Relaxed structures from a DFT study of interstitial H at the 1/2⟨110⟩ 60° dislocation in Rh (Fm-3m)

They can include metastable forms and reference structures, such as a clean host or a free molecule. Learned potentials proposed many of the starting structures, and made any amorphous part.

The defect in the dipole's cell (HRh630), relaxed in PBEsol with the first 420 atoms held:
631
Lattice="40.6923 0 -0.6684 1.2043 26.2167 0.6924 0 0 8.0214" pbc="T T T"
Rh 39.639 9.877 -0.299
Rh 38.204 7.618 -0.202
Rh 35.098 9.699 -0.171
Rh 36.579 11.949 -0.233
Rh 33.527 14.043 -0.163
Rh 33.828 0.95 -0.06
Rh 30.61 3.037 -0.112
Rh 35.337 3.162 -0.056
Rh 27.461 5.187 -0.125
Rh 32.133 5.243 -0.098
Rh 36.815 5.379 -0.078
Rh 24.398 7.395 -0.107
Rh 29.011 7.377 -0.102
Rh 19.806 7.525 -0.113
Rh 33.62 7.463 -0.122
Rh 25.966 9.565 -0.075
Rh 30.534 9.587 -0.102
Rh 21.406 9.667 -0.066
Rh 32.038 11.811 -0.119
Rh 38.6 1.124 0.007
Rh 40.088 3.338 0.003
Rh 2.021 7.829 0.24
Rh 0.868 5.543 0.703
Rh 35.343 20.712 0.672
Rh 36.815 22.917 0.705
Rh 38.303 25.131 0.701
Rh 2.701 1.299 0.774
Rh 40.088 20.876 0.786
Rh 41.566 23.092 0.764
Rh 7.524 1.367 0.937
Rh 4.237 3.482 0.891
Rh 40.325 14.306 0.942
Rh 38.699 18.637 0.91
Rh 12.33 1.321 1.006
Rh 9.119 3.534 1.036
Rh 40.47 7.722 1.049
Rh 38.845 12.043 1.031
Rh 37.264 16.377 1.008
Rh 13.991 3.427 1.091
Rh 5.761 5.64 1.101
Rh 37.373 9.78 1.11
Rh 35.793 14.118 1.095
Rh 29.797 5.202 1.227
Rh 20.435 5.313 1.179
Rh 34.471 5.305 1.249
Rh 15.682 5.508 1.171
Rh 10.679 5.668 1.161
Rh 22.096 7.448 1.227
Rh 26.704 7.371 1.234
Rh 31.317 7.41 1.23
Rh 35.918 7.533 1.186
Rh 17.535 7.624 1.223
Rh 13.092 7.872 1.235
Rh 32.817 9.634 1.207
Rh 34.31 11.87 1.167
Rh 36.211 1.033 1.312
Rh 32.972 3.09 1.255
Rh 37.709 3.246 1.306
Rh 39.172 5.462 1.281
Rh 8.712 7.89 1.279
Rh 23.683 9.601 1.267
Rh 28.251 9.561 1.252
Rh 19.139 9.757 1.275
Rh 14.644 9.988 1.295
Rh 10.167 10.113 1.344
Rh 16.198 12.118 1.341
Rh 4.257 7.856 1.431
Rh 5.706 10.07 1.444
Rh 7.198 12.293 1.428
Rh 11.697 12.292 1.371
Rh 13.247 14.443 1.402
Rh 8.709 14.504 1.432
Rh 2.382 25.305 1.436
Rh 2.685 12.212 1.54
Rh 4.172 14.444 1.496
Rh 1.112 16.556 1.548
Rh 5.676 16.668 1.478
Rh 10.244 16.691 1.451
Rh 2.59 18.792 1.498
Rh 7.199 18.879 1.478
Rh 11.812 18.861 1.483
Rh 4.077 21.012 1.474
Rh 13.427 21.012 1.526
Rh 8.749 21.069 1.501
Rh 5.6 23.218 1.488
Rh 7.151 25.407 1.544
Rh 1.209 9.975 1.613
Rh 10.326 23.24 1.551
Rh 11.919 25.398 1.622
Rh 35.906 25.035 1.999
Rh 0.304 1.219 2.051
Rh 1.797 3.434 2.077
Rh 37.731 20.793 2.1
Rh 39.194 23.009 2.075
Rh 40.692 25.222 2.07
Rh 5.11 1.342 2.204
Rh 40.986 18.722 2.196
Rh 9.931 1.367 2.315
Rh 6.673 3.512 2.323
Rh 3.327 5.594 2.303
Rh 41.111 12.137 2.288
Rh 39.531 16.474 2.272
Rh 36.434 18.532 2.334
Rh 14.732 1.227 2.363
Rh 16.392 3.313 2.441
Rh 11.568 3.517 2.406
Rh 39.639 9.877 2.374
Rh 36.579 11.949 2.441
Rh 38.059 14.212 2.351
Rh 35.003 16.28 2.438
Rh 27.461 5.187 2.549
Rh 18.073 5.403 2.511
Rh 13.223 5.612 2.504
Rh 8.193 5.663 2.482
Rh 38.204 7.618 2.472
Rh 35.098 9.699 2.502
Rh 33.527 14.043 2.511
Rh 33.828 0.95 2.613
Rh 30.61 3.037 2.562
Rh 35.337 3.162 2.617
Rh 32.133 5.243 2.576
Rh 36.815 5.379 2.596
Rh 24.398 7.395 2.567
Rh 29.011 7.377 2.572
Rh 19.806 7.525 2.561
Rh 33.62 7.463 2.552
Rh 15.296 7.746 2.563
Rh 10.905 7.923 2.589
Rh 25.966 9.565 2.599
Rh 30.534 9.587 2.572
Rh 21.406 9.667 2.608
Rh 16.886 9.868 2.619
Rh 32.038 11.811 2.554
Rh 38.6 1.124 2.681
Rh 40.088 3.338 2.677
Rh 6.492 7.859 2.666
Rh 7.936 10.096 2.723
Rh 12.404 10.082 2.652
Rh 18.446 12.002 2.666
Rh 13.949 12.223 2.691
Rh 9.446 12.31 2.731
Rh 15.511 14.36 2.73
Rh 4.946 12.263 2.812
Rh 6.442 14.485 2.795
Rh 10.978 14.492 2.751
Rh 3.393 16.621 2.843
Rh 7.96 16.694 2.798
Rh 12.528 16.655 2.783
Rh 4.893 18.845 2.82
Rh 9.506 18.885 2.816
Rh 1.739 20.95 2.801
Rh 6.413 21.054 2.822
Rh 3.238 23.165 2.794
Rh 4.764 25.371 2.82
Rh 2.021 7.829 2.913
Rh 3.464 10.04 2.855
Rh 1.901 14.385 2.884
Rh 11.086 21.055 2.852
Rh 7.963 23.243 2.859
Rh 12.687 23.206 2.908
Rh 9.538 25.418 2.928
Rh 14.3 25.339 2.979
Rh 35.343 20.712 3.346
Rh 2.701 1.299 3.447
Rh 0.868 5.543 3.376
Rh 36.815 22.917 3.379
Rh 41.566 23.092 3.438
Rh 38.303 25.131 3.375
Rh 40.088 20.876 3.459
Rh 7.524 1.367 3.611
Rh 4.237 3.482 3.565
Rh 40.325 14.306 3.616
Rh 38.699 18.637 3.584
Rh 12.33 1.321 3.679
Rh 9.119 3.534 3.71
Rh 40.47 7.722 3.722
Rh 38.845 12.043 3.705
Rh 37.264 16.377 3.682
Rh 13.991 3.427 3.765
Rh 15.682 5.508 3.845
Rh 5.761 5.64 3.775
Rh 10.679 5.668 3.835
Rh 37.373 9.78 3.784
Rh 34.31 11.87 3.84
Rh 35.793 14.118 3.769
Rh 32.972 3.09 3.929
Rh 29.797 5.202 3.901
Rh 20.435 5.313 3.852
Rh 34.471 5.305 3.923
Rh 22.096 7.448 3.901
Rh 26.704 7.371 3.908
Rh 31.317 7.41 3.904
Rh 35.918 7.533 3.86
Rh 17.535 7.624 3.897
Rh 13.092 7.872 3.909
Rh 23.683 9.601 3.941
Rh 28.251 9.561 3.926
Rh 32.817 9.634 3.881
Rh 19.139 9.757 3.949
Rh 36.211 1.033 3.985
Rh 37.709 3.246 3.98
Rh 39.172 5.462 3.955
Rh 8.712 7.89 3.953
Rh 14.644 9.988 3.969
Rh 10.167 10.113 4.018
Rh 16.198 12.118 4.015
Rh 11.697 12.292 4.044
Rh 4.257 7.856 4.105
Rh 5.706 10.07 4.117
Rh 7.198 12.293 4.102
Rh 13.247 14.443 4.076
Rh 8.709 14.504 4.106
Rh 10.244 16.691 4.125
Rh 4.077 21.012 4.148
Rh 2.382 25.305 4.11
Rh 2.685 12.212 4.213
Rh 4.172 14.444 4.17
Rh 1.112 16.556 4.222
Rh 5.676 16.668 4.152
Rh 2.59 18.792 4.172
Rh 7.199 18.879 4.152
Rh 11.812 18.861 4.156
Rh 13.427 21.012 4.2
Rh 8.749 21.069 4.175
Rh 5.6 23.218 4.161
Rh 10.326 23.24 4.225
Rh 7.151 25.407 4.217
Rh 1.209 9.975 4.286
Rh 11.919 25.398 4.295
Rh 0.304 1.219 4.725
Rh 39.194 23.009 4.749
Rh 35.906 25.035 4.672
Rh 40.692 25.222 4.744
Rh 1.797 3.434 4.751
Rh 37.731 20.793 4.774
Rh 5.11 1.342 4.877
Rh 39.531 16.474 4.946
Rh 40.986 18.722 4.87
Rh 14.732 1.227 5.036
Rh 9.931 1.367 4.989
Rh 6.672 3.512 4.996
Rh 3.327 5.594 4.977
Rh 39.639 9.877 5.048
Rh 41.111 12.137 4.962
Rh 38.059 14.212 5.025
Rh 36.434 18.532 5.008
Rh 16.392 3.313 5.115
Rh 11.568 3.517 5.079
Rh 38.204 7.618 5.146
Rh 36.579 11.949 5.114
Rh 35.003 16.28 5.112
Rh 30.61 3.037 5.236
Rh 27.461 5.187 5.223
Rh 32.133 5.243 5.25
Rh 18.073 5.403 5.184
Rh 13.223 5.612 5.177
Rh 8.193 5.663 5.156
Rh 24.398 7.395 5.241
Rh 29.011 7.377 5.246
Rh 19.806 7.525 5.234
Rh 33.62 7.463 5.226
Rh 15.296 7.746 5.237
Rh 30.534 9.587 5.246
Rh 35.098 9.699 5.176
Rh 32.038 11.811 5.228
Rh 33.527 14.043 5.185
Rh 33.828 0.95 5.287
Rh 35.337 3.162 5.291
Rh 40.088 3.338 5.35
Rh 36.815 5.379 5.27
Rh 6.492 7.859 5.34
Rh 10.905 7.923 5.263
Rh 25.966 9.565 5.272
Rh 21.406 9.667 5.282
Rh 16.886 9.868 5.293
Rh 12.404 10.082 5.325
Rh 18.446 12.002 5.34
Rh 38.6 1.124 5.354
Rh 7.936 10.096 5.397
Rh 13.949 12.223 5.365
Rh 9.446 12.31 5.404
Rh 15.511 14.36 5.403
Rh 10.978 14.492 5.425
Rh 3.464 10.04 5.529
Rh 4.946 12.263 5.486
Rh 6.442 14.485 5.469
Rh 3.393 16.621 5.517
Rh 7.96 16.694 5.472
Rh 12.528 16.655 5.456
Rh 4.893 18.845 5.494
Rh 9.506 18.885 5.49
Rh 1.739 20.95 5.475
Rh 6.413 21.054 5.496
Rh 11.086 21.055 5.526
Rh 3.238 23.165 5.468
Rh 7.963 23.243 5.533
Rh 4.764 25.371 5.494
Rh 2.021 7.829 5.587
Rh 1.901 14.385 5.557
Rh 12.687 23.206 5.582
Rh 9.538 25.418 5.602
Rh 14.3 25.339 5.653
Rh 0.868 5.543 6.05
Rh 35.343 20.712 6.02
Rh 38.303 25.131 6.049
Rh 2.701 1.299 6.121
Rh 40.088 20.876 6.133
Rh 36.815 22.917 6.052
Rh 41.566 23.092 6.112
Rh 4.237 3.482 6.239
Rh 7.524 1.367 6.284
Rh 40.325 14.306 6.29
Rh 38.699 18.637 6.258
Rh 12.33 1.321 6.353
Rh 13.991 3.427 6.438
Rh 9.119 3.534 6.383
Rh 5.761 5.64 6.449
Rh 40.47 7.722 6.396
Rh 38.845 12.043 6.378
Rh 35.793 14.118 6.442
Rh 37.264 16.377 6.356
Rh 20.435 5.313 6.526
Rh 15.682 5.508 6.518
Rh 10.679 5.668 6.509
Rh 35.918 7.533 6.533
Rh 37.373 9.78 6.457
Rh 34.31 11.87 6.514
Rh 32.972 3.09 6.603
Rh 29.797 5.202 6.575
Rh 34.471 5.305 6.596
Rh 39.172 5.462 6.629
Rh 22.096 7.448 6.574
Rh 26.704 7.371 6.581
Rh 31.317 7.41 6.577
Rh 17.535 7.624 6.571
Rh 8.712 7.89 6.627
Rh 13.092 7.872 6.583
Rh 23.683 9.601 6.614
Rh 28.251 9.561 6.599
Rh 32.817 9.634 6.554
Rh 19.139 9.757 6.622
Rh 14.644 9.988 6.643
Rh 36.211 1.033 6.659
Rh 37.709 3.246 6.654
Rh 10.167 10.113 6.691
Rh 16.198 12.118 6.689
Rh 11.697 12.292 6.718
Rh 4.257 7.856 6.778
Rh 5.706 10.071 6.791
Rh 7.198 12.293 6.775
Rh 4.172 14.444 6.843
Rh 13.247 14.443 6.75
Rh 8.709 14.504 6.78
Rh 5.676 16.668 6.826
Rh 10.244 16.691 6.799
Rh 2.59 18.792 6.846
Rh 7.199 18.879 6.826
Rh 11.812 18.861 6.83
Rh 4.077 21.012 6.821
Rh 8.749 21.069 6.848
Rh 5.6 23.218 6.835
Rh 2.382 25.305 6.784
Rh 2.685 12.212 6.887
Rh 1.112 16.556 6.895
Rh 13.427 21.012 6.874
Rh 10.326 23.24 6.898
Rh 7.151 25.407 6.891
Rh 1.209 9.975 6.96
Rh 11.919 25.398 6.969
Rh 35.906 25.035 7.346
Rh 0.304 1.219 7.398
Rh 1.797 3.434 7.424
Rh 37.731 20.793 7.447
Rh 39.194 23.009 7.422
Rh 40.692 25.222 7.417
Rh 40.986 18.722 7.544
Rh 5.11 1.342 7.551
Rh 41.111 12.137 7.635
Rh 39.531 16.474 7.62
Rh 14.732 1.227 7.71
Rh 9.931 1.367 7.662
Rh 6.672 3.512 7.67
Rh 3.327 5.594 7.651
Rh 38.059 14.212 7.698
Rh 36.434 18.532 7.681
Rh 16.392 3.313 7.788
Rh 11.568 3.517 7.753
Rh 8.193 5.663 7.829
Rh 35.003 16.28 7.785
Rh 18.073 5.403 7.858
Rh 13.223 5.612 7.851
Rh 15.296 7.746 7.911
Rh 10.905 7.924 7.936
Rh 6.492 7.859 8.014
Rh 16.886 9.868 7.967
Rh 12.404 10.082 7.999
Rh 18.446 12.002 8.014
Rh 13.949 12.223 8.038
Rh 7.936 10.096 8.07
Rh 9.446 12.31 8.078
Rh 15.511 14.36 8.078
Rh 6.442 14.485 8.143
Rh 10.978 14.492 8.1
Rh 7.96 16.694 8.146
Rh 12.528 16.655 8.131
Rh 1.739 20.95 8.149
Rh 3.238 23.165 8.142
Rh 3.464 10.04 8.202
Rh 4.946 12.263 8.16
Rh 1.901 14.385 8.232
Rh 3.393 16.621 8.191
Rh 4.893 18.845 8.168
Rh 9.506 18.885 8.164
Rh 6.413 21.054 8.171
Rh 11.086 21.055 8.2
Rh 7.963 23.243 8.207
Rh 4.764 25.371 8.168
Rh 12.687 23.206 8.256
Rh 14.3 25.339 8.327
Rh 9.538 25.418 8.276
Rh 19.522 1.01 -0.282
Rh 24.29 0.855 -0.243
Rh 29.062 0.851 -0.166
Rh 25.884 3.015 -0.174
Rh 21.157 3.114 -0.21
Rh 22.783 5.243 -0.15
Rh 27.503 11.748 -0.057
Rh 29.015 13.96 -0.052
Rh 22.964 11.812 -0.027
Rh 24.514 13.96 0.005
Rh 26.047 16.135 0.032
Rh 23.13 18.376 0.141
Rh 27.504 18.368 0.096
Rh 25.631 20.562 0.261
Rh 30.464 20.615 0.282
Rh 22.203 22.832 0.293
Rh 27.121 22.729 0.352
Rh 23.876 24.931 0.376
Rh 28.696 24.895 0.445
Rh 31.982 22.776 0.491
Rh 33.512 24.958 0.604
Rh 17.129 1.119 1.041
Rh 26.674 0.837 1.124
Rh 21.911 0.914 1.072
Rh 23.523 3.048 1.143
Rh 18.78 3.207 1.115
Rh 34.191 18.426 1.136
Rh 31.448 0.886 1.23
Rh 28.247 3.013 1.191
Rh 25.124 5.201 1.198
Rh 31.267 13.991 1.237
Rh 32.748 16.214 1.194
Rh 25.234 11.761 1.298
Rh 29.769 11.77 1.254
Rh 20.7 11.896 1.319
Rh 26.766 13.941 1.318
Rh 28.277 16.157 1.325
Rh 22.261 14.032 1.358
Rh 17.766 14.255 1.383
Rh 23.809 16.165 1.399
Rh 19.326 16.39 1.43
Rh 14.806 16.589 1.442
Rh 29.724 18.392 1.38
Rh 25.31 18.311 1.462
Rh 20.92 18.515 1.485
Rh 16.404 18.731 1.489
Rh 22.969 20.642 1.547
Rh 18.12 20.855 1.543
Rh 28.051 20.592 1.574
Rh 19.808 22.949 1.611
Rh 15.051 23.142 1.586
Rh 24.641 22.733 1.651
Rh 29.55 22.748 1.735
Rh 26.284 24.884 1.74
Rh 21.473 25.033 1.69
Rh 16.685 25.249 1.659
Rh 32.894 20.662 1.754
Rh 31.105 24.916 1.851
Rh 34.417 22.823 1.973
Rh 24.291 0.854 2.43
Rh 19.522 1.012 2.392
Rh 29.059 0.849 2.508
Rh 25.884 3.015 2.5
Rh 21.156 3.116 2.464
Rh 22.784 5.243 2.524
Rh 27.503 11.748 2.617
Rh 22.963 11.812 2.647
Rh 29.015 13.96 2.621
Rh 30.507 16.182 2.605
Rh 31.957 18.396 2.616
Rh 24.514 13.958 2.679
Rh 20.013 14.139 2.709
Rh 26.048 16.131 2.705
Rh 21.568 16.268 2.754
Rh 17.073 16.499 2.775
Rh 23.123 18.381 2.813
Rh 27.502 18.368 2.769
Rh 18.677 18.633 2.826
Rh 14.113 18.807 2.824
Rh 25.51 20.577 2.886
Rh 20.509 20.752 2.879
Rh 15.763 20.943 2.871
Rh 17.422 23.053 2.936
Rh 30.464 20.614 2.953
Rh 27.093 22.71 3.02
Rh 22.214 22.83 2.96
Rh 23.882 24.928 3.048
Rh 19.076 25.144 3.009
Rh 28.687 24.887 3.118
Rh 31.982 22.775 3.164
Rh 33.512 24.957 3.277
Rh 21.911 0.915 3.745
Rh 17.129 1.119 3.715
Rh 26.672 0.837 3.798
Rh 23.523 3.048 3.817
Rh 18.78 3.207 3.789
Rh 34.191 18.426 3.809
Rh 31.448 0.886 3.904
Rh 28.246 3.012 3.865
Rh 25.124 5.201 3.872
Rh 29.769 11.77 3.928
Rh 31.267 13.991 3.911
Rh 32.748 16.213 3.868
Rh 25.234 11.761 3.972
Rh 20.7 11.896 3.993
Rh 26.766 13.941 3.993
Rh 22.261 14.032 4.032
Rh 28.277 16.157 3.999
Rh 17.766 14.255 4.057
Rh 23.808 16.166 4.07
Rh 19.326 16.39 4.104
Rh 14.806 16.589 4.116
Rh 25.31 18.309 4.126
Rh 29.724 18.391 4.053
Rh 20.919 18.515 4.159
Rh 16.405 18.731 4.162
Rh 22.961 20.639 4.217
Rh 28.058 20.591 4.243
Rh 18.121 20.855 4.21
Rh 24.642 22.725 4.323
Rh 19.809 22.95 4.281
Rh 15.05 23.142 4.26
Rh 16.685 25.249 4.332
Rh 32.894 20.662 4.428
Rh 29.554 22.749 4.408
Rh 26.281 24.882 4.414
Rh 21.473 25.034 4.36
Rh 31.106 24.917 4.524
Rh 34.417 22.823 4.647
Rh 24.29 0.854 5.104
Rh 19.523 1.01 5.066
Rh 21.157 3.114 5.138
Rh 29.061 0.851 5.182
Rh 25.884 3.015 5.174
Rh 22.784 5.243 5.198
Rh 27.503 11.749 5.291
Rh 22.963 11.812 5.321
Rh 29.015 13.96 5.295
Rh 30.507 16.182 5.279
Rh 31.957 18.396 5.289
Rh 24.514 13.96 5.353
Rh 20.013 14.141 5.383
Rh 26.047 16.132 5.378
Rh 21.568 16.269 5.428
Rh 17.073 16.499 5.449
Rh 27.506 18.366 5.44
Rh 23.127 18.378 5.484
Rh 18.675 18.633 5.499
Rh 14.113 18.807 5.497
Rh 25.633 20.547 5.506
Rh 20.475 20.752 5.54
Rh 15.769 20.943 5.545
Rh 30.467 20.615 5.627
Rh 22.208 22.835 5.625
Rh 17.424 23.053 5.609
Rh 27.118 22.726 5.694
Rh 23.876 24.929 5.719
Rh 19.076 25.143 5.683
Rh 31.983 22.777 5.837
Rh 28.696 24.893 5.791
Rh 33.513 24.958 5.951
Rh 21.909 0.916 6.42
Rh 17.129 1.119 6.388
Rh 26.672 0.837 6.471
Rh 23.523 3.048 6.49
Rh 28.247 3.013 6.539
Rh 18.78 3.207 6.463
Rh 25.124 5.2 6.545
Rh 32.748 16.213 6.542
Rh 34.191 18.426 6.483
Rh 31.449 0.887 6.578
Rh 25.234 11.761 6.646
Rh 29.769 11.77 6.602
Rh 31.267 13.991 6.585
Rh 20.7 11.896 6.667
Rh 26.766 13.941 6.667
Rh 22.262 14.031 6.706
Rh 17.765 14.253 6.731
Rh 23.808 16.169 6.744
Rh 28.276 16.155 6.673
Rh 29.724 18.392 6.727
Rh 19.325 16.39 6.778
Rh 14.805 16.588 6.79
Rh 25.314 18.315 6.805
Rh 20.919 18.522 6.834
Rh 16.402 18.73 6.837
Rh 22.779 20.607 6.892
Rh 28.055 20.593 6.919
Rh 18.116 20.855 6.887
H 24.534 20.927 6.882
Rh 15.051 23.142 6.934
Rh 24.64 22.768 7.006
Rh 19.809 22.949 6.956
Rh 21.474 25.03 7.035
Rh 16.685 25.249 7.006
Rh 32.888 20.661 7.101
Rh 29.555 22.75 7.082
Rh 26.287 24.884 7.087
Rh 31.108 24.917 7.198
Rh 34.415 22.822 7.32
Rh 30.507 16.182 7.953
Rh 31.957 18.396 7.963
Rh 20.014 14.141 8.056
Rh 21.568 16.268 8.101
Rh 17.072 16.499 8.122
Rh 18.674 18.633 8.174
Rh 14.113 18.807 8.171
Rh 20.474 20.753 8.241
Rh 15.769 20.943 8.22
Rh 17.424 23.053 8.283
Rh 19.076 25.143 8.357

The defect in the perfect supercell (HRh243), relaxed in PBEsol with the first 33 atoms held:
244
Lattice="20.8401 0 1.3369 11.5778 19.6482 1.3369 0 0 8.0214" pbc="T T T"
Rh 5.403 4.366 1.337
Rh 6.947 6.549 1.337
Rh 14.665 10.916 1.337
Rh 4.631 6.549 2.674
Rh 23.156 6.549 2.674
Rh 10.806 8.733 2.674
Rh 20.068 8.733 2.674
Rh 16.981 10.916 2.674
Rh 5.403 4.366 4.011
Rh 6.947 6.549 4.011
Rh 22.384 8.733 4.011
Rh 14.665 10.916 4.011
Rh 19.296 10.916 4.011
Rh 16.209 13.099 4.011
Rh 4.631 6.549 5.348
Rh 23.156 6.549 5.348
Rh 10.806 8.733 5.348
Rh 20.068 8.733 5.348
Rh 16.981 10.916 5.348
Rh 5.403 4.366 6.685
Rh 6.947 6.549 6.685
Rh 22.384 8.733 6.685
Rh 14.665 10.916 6.685
Rh 19.296 10.916 6.685
Rh 16.209 13.099 6.685
Rh 4.631 6.549 8.021
Rh 23.156 6.549 8.021
Rh 10.806 8.733 8.021
Rh 20.068 8.733 8.021
Rh 16.981 10.916 8.021
Rh 22.384 8.733 9.358
Rh 19.296 10.916 9.358
Rh 16.209 13.099 9.358
Rh 0.003 0.001 0.001
Rh 2.316 0 1.339
Rh 6.945 0 1.338
Rh 11.571 0 1.337
Rh 16.225 0.023 1.313
Rh 3.859 2.183 1.338
Rh 8.489 2.184 1.339
Rh 13.119 2.188 1.337
Rh 17.756 2.189 1.34
Rh 10.033 4.367 1.339
Rh 14.664 4.371 1.338
Rh 11.577 6.551 1.338
Rh 16.209 6.551 1.338
Rh 8.491 8.732 1.338
Rh 13.121 8.734 1.338
Rh 10.035 10.914 1.338
Rh 11.578 13.098 1.338
Rh 13.122 15.281 1.338
Rh 26.226 17.441 2.65
Rh 0.003 0.001 2.677
Rh 4.63 0 2.675
Rh 9.258 0.001 2.676
Rh 13.861 0.023 2.677
Rh 18.538 0.006 2.676
Rh 1.544 2.184 2.675
Rh 6.174 2.183 2.675
Rh 10.803 2.185 2.676
Rh 15.436 2.199 2.676
Rh 20.071 2.186 2.676
Rh 3.088 4.366 2.675
Rh 7.718 4.367 2.675
Rh 12.348 4.369 2.676
Rh 16.982 4.371 2.676
Rh 21.613 4.367 2.675
Rh 9.262 6.55 2.675
Rh 13.893 6.552 2.675
Rh 18.525 6.551 2.675
Rh 6.175 8.731 2.674
Rh 15.437 8.734 2.674
Rh 24.699 8.732 2.674
Rh 7.719 10.914 2.675
Rh 12.35 10.916 2.675
Rh 21.611 10.915 2.674
Rh 26.243 10.914 2.675
Rh 9.263 13.096 2.675
Rh 13.894 13.099 2.675
Rh 18.524 13.099 2.674
Rh 23.154 13.096 2.674
Rh 27.787 13.094 2.674
Rh 10.807 15.28 2.675
Rh 15.437 15.282 2.675
Rh 20.066 15.281 2.675
Rh 24.695 15.276 2.676
Rh 29.331 15.276 2.673
Rh 12.352 17.465 2.675
Rh 16.98 17.465 2.675
Rh 21.607 17.464 2.674
Rh 30.879 17.465 2.673
Rh 2.317 0 4.012
Rh 6.945 0 4.012
Rh 11.571 0 4.015
Rh 16.224 0.024 4.039
Rh 3.859 2.183 4.012
Rh 8.489 2.184 4.012
Rh 13.119 2.188 4.015
Rh 17.756 2.189 4.013
Rh 10.033 4.367 4.012
Rh 14.664 4.371 4.014
Rh 19.298 4.369 4.013
Rh 11.577 6.551 4.011
Rh 16.209 6.552 4.012
Rh 20.841 6.551 4.011
Rh 8.491 8.732 4.011
Rh 13.121 8.734 4.011
Rh 17.752 8.733 4.011
Rh 10.034 10.914 4.011
Rh 23.927 10.914 4.011
Rh 11.578 13.098 4.012
Rh 20.839 13.098 4.011
Rh 25.469 13.094 4.012
Rh 13.122 15.281 4.012
Rh 17.752 15.282 4.012
Rh 22.38 15.279 4.012
Rh 27.014 15.266 4.012
Rh 28.589 17.442 4.012
Rh 14.666 17.465 4.012
Rh 19.294 17.465 4.012
Rh 23.912 17.459 4.013
H 27.012 18.557 4.012
Rh 0.003 0.001 5.349
Rh 4.631 0 5.349
Rh 9.258 0.001 5.349
Rh 1.544 2.183 5.349
Rh 6.174 2.183 5.349
Rh 10.803 2.185 5.35
Rh 3.088 4.366 5.348
Rh 7.718 4.367 5.348
Rh 12.348 4.37 5.35
Rh 21.612 4.367 5.349
Rh 9.262 6.55 5.348
Rh 13.892 6.552 5.349
Rh 18.525 6.551 5.349
Rh 6.175 8.731 5.348
Rh 15.437 8.734 5.348
Rh 24.699 8.732 5.348
Rh 7.719 10.913 5.348
Rh 12.35 10.916 5.348
Rh 21.611 10.915 5.348
Rh 26.243 10.914 5.349
Rh 9.263 13.096 5.349
Rh 13.894 13.099 5.348
Rh 18.524 13.099 5.348
Rh 23.154 13.096 5.349
Rh 10.808 15.28 5.349
Rh 15.437 15.282 5.348
Rh 20.066 15.281 5.349
Rh 24.695 15.276 5.348
Rh 12.352 17.465 5.349
Rh 16.98 17.465 5.349
Rh 13.884 0.006 5.359
Rh 18.529 0 5.351
Rh 15.435 2.19 5.351
Rh 20.07 2.185 5.35
Rh 16.981 4.37 5.35
Rh 27.787 13.094 5.35
Rh 29.331 15.277 5.351
Rh 26.226 17.441 5.376
Rh 21.607 17.464 5.35
Rh 30.879 17.465 5.351
Rh 2.317 0 6.686
Rh 6.944 0 6.686
Rh 11.571 0.001 6.687
Rh 16.207 0 6.687
Rh 3.859 2.183 6.686
Rh 8.489 2.183 6.686
Rh 13.118 2.188 6.687
Rh 17.753 2.186 6.687
Rh 10.033 4.367 6.686
Rh 14.664 4.371 6.686
Rh 19.297 4.368 6.686
Rh 11.577 6.552 6.686
Rh 16.208 6.551 6.686
Rh 20.84 6.55 6.685
Rh 8.491 8.731 6.685
Rh 13.121 8.734 6.685
Rh 17.752 8.733 6.685
Rh 10.035 10.914 6.685
Rh 23.927 10.914 6.685
Rh 11.578 13.098 6.686
Rh 20.839 13.098 6.685
Rh 25.47 13.095 6.686
Rh 13.122 15.282 6.686
Rh 17.752 15.282 6.686
Rh 22.381 15.28 6.686
Rh 27.015 15.275 6.687
Rh 14.666 17.465 6.686
Rh 19.293 17.465 6.686
Rh 23.92 17.464 6.687
Rh 28.566 17.46 6.695
Rh 4.63 0 8.023
Rh 9.258 0.001 8.023
Rh 13.885 0.005 8.015
Rh 18.529 0.001 8.023
Rh 1.544 2.184 8.023
Rh 6.174 2.183 8.023
Rh 10.803 2.185 8.023
Rh 15.435 2.189 8.023
Rh 20.07 2.185 8.023
Rh 3.088 4.366 8.022
Rh 7.718 4.366 8.023
Rh 12.348 4.37 8.023
Rh 16.981 4.37 8.023
Rh 21.612 4.367 8.023
Rh 9.262 6.549 8.022
Rh 13.892 6.552 8.023
Rh 18.525 6.551 8.022
Rh 6.175 8.731 8.022
Rh 15.437 8.734 8.022
Rh 24.7 8.732 8.022
Rh 7.719 10.913 8.023
Rh 12.35 10.916 8.022
Rh 21.611 10.915 8.022
Rh 26.243 10.914 8.022
Rh 9.263 13.096 8.022
Rh 13.893 13.099 8.022
Rh 18.524 13.099 8.022
Rh 23.154 13.097 8.022
Rh 27.787 13.095 8.023
Rh 10.808 15.28 8.023
Rh 15.437 15.282 8.022
Rh 20.066 15.282 8.023
Rh 24.697 15.279 8.023
Rh 29.332 15.277 8.023
Rh 12.352 17.465 8.023
Rh 16.979 17.465 8.023
Rh 21.607 17.464 8.023
Rh 26.242 17.465 8.023
Rh 30.879 17.464 8.023
Rh 19.297 4.369 9.359
Rh 20.841 6.551 9.359
Rh 17.753 8.733 9.359
Rh 23.927 10.914 9.359
Rh 20.839 13.098 9.359
Rh 25.47 13.095 9.359
Rh 17.752 15.282 9.359
Rh 22.381 15.28 9.359
Rh 27.015 15.275 9.359
Rh 14.666 17.465 9.36
Rh 19.293 17.465 9.36
Rh 23.921 17.465 9.36
Rh 28.565 17.459 9.352
